Relaxed structures from a DFT study of the reaction O-H* + O-WF5* → (O)2WF4* + HF (later ligand exchange; following O-H* + WF6 → O-WF5* + HF; the grafted W is bonded to one O of the surface) on amorphous SiO2 with 4.1 OH per nm²

They can include metastable forms and reference structures, such as a clean host or a free molecule. Learned potentials proposed many of the starting structures, and made any amorphous part.

A slab (F4H10O60Si29W), relaxed in r2SCAN+rVV10 with the first 34 atoms held:
104
Lattice="12.0481 0 0 -0.1842 12.0409 0 0 0 25" pbc="T T F"
H 6.495 8.504 6
H 1.397 2.37 6.221
H 5.891 4.253 6.189
H 11.44 11.547 6.235
O 0.269 11.591 6.618
O 0.771 2.226 6.933
O 8.161 3.645 7.092
H 10.633 4.226 7.212
Si 6.606 3.958 7.436
Si 6.571 8.685 7.449
Si 0.771 0.764 7.654
O 7.192 10.182 7.744
H 2.94 4.14 7.884
Si 9.444 3.98 8.027
O 5.941 2.668 8.148
O 7.549 7.546 8.092
O 5.076 8.57 8.086
O 2.237 0.405 8.21
O 6.488 5.182 8.481
O 9.145 0.083 8.704
O 11.695 0.874 8.784
O 9.067 5.368 8.81
O 3.884 10.753 8.875
O 9.703 2.679 8.951
Si 7.654 6.183 8.968
Si 7.948 10.878 9.001
Si 3.326 0.06 9.347
Si 10.2 1.178 9.301
Si 4.285 9.267 9.312
O 8.806 9.659 9.647
O 2.968 8.441 9.835
O 6.863 11.426 10.101
O 5.329 9.28 10.562
O 2.308 11.819 10.685
Si 3.011 4.3 9.332
O 3.005 5.896 9.464
O 4.47 1.165 9.659
Si 5.363 2.516 9.667
O 4.382 3.749 9.986
O 1.803 3.609 10.165
O 7.325 6.404 10.543
Si 2.848 7.024 10.579
O 6.53 2.626 10.802
O 10.345 1.09 10.902
Si 9.205 9.471 11.212
O 1.409 6.795 11.298
O 10.695 9.988 11.484
O 11.73 3.27 11.56
O 4.134 7.031 11.581
Si 1.297 3.32 11.68
O 8.998 7.956 11.711
Si 7.113 11.486 11.702
O 9.047 3.179 11.759
Si 10.453 2.355 11.92
Si 4.957 8.407 11.912
Si 7.613 2.442 11.998
Si 7.652 7.082 11.966
Si 2.017 0.295 12.141
O 7.948 0.864 12.054
O 8.193 10.365 12.098
O 1.963 1.928 12.216
O 0.335 11.808 12.366
O 6.405 7.996 12.488
O 1.678 4.583 12.661
O 5.87 11.287 12.714
Si 1.182 6.135 12.769
O 3.961 9.263 12.844
Si 11.431 10.591 12.793
O 7.931 6.065 13.202
O 0.264 9.343 13.327
O 2.781 11.641 13.262
O 10.705 1.825 13.413
O 11.712 6.165 13.376
O 7.145 2.797 13.508
O 1.962 7.192 13.737
O 10.345 11.222 13.84
Si 3.386 10.298 13.952
Si 1.194 8.503 14.361
Si 5.972 11.271 14.364
Si 10.305 0.68 14.486
H 8.056 10.449 14.547
Si 8.253 6.577 14.719
O 9.696 7.336 14.654
O 8.756 0.987 14.849
Si 7.381 1.868 14.846
Si 11.182 6.74 14.81
O 6.235 0.736 14.89
O 2.301 9.534 14.887
O 7.162 10.276 14.865
O 4.599 10.67 14.932
H 7.059 8.437 15.212
O 7.121 7.48 15.381
O 0.14 7.857 15.416
O 8.487 5.289 15.728
O 11.268 0.69 15.774
O 11.084 5.519 15.897
H 7.159 3.732 16.041
O 7.219 2.781 16.152
H 11.177 1.424 16.386
F 10.042 3.149 16.477
W 9.77 4.896 17.066
F 9.58 6.589 17.78
F 8.411 4.324 18.176
F 11.035 4.567 18.372
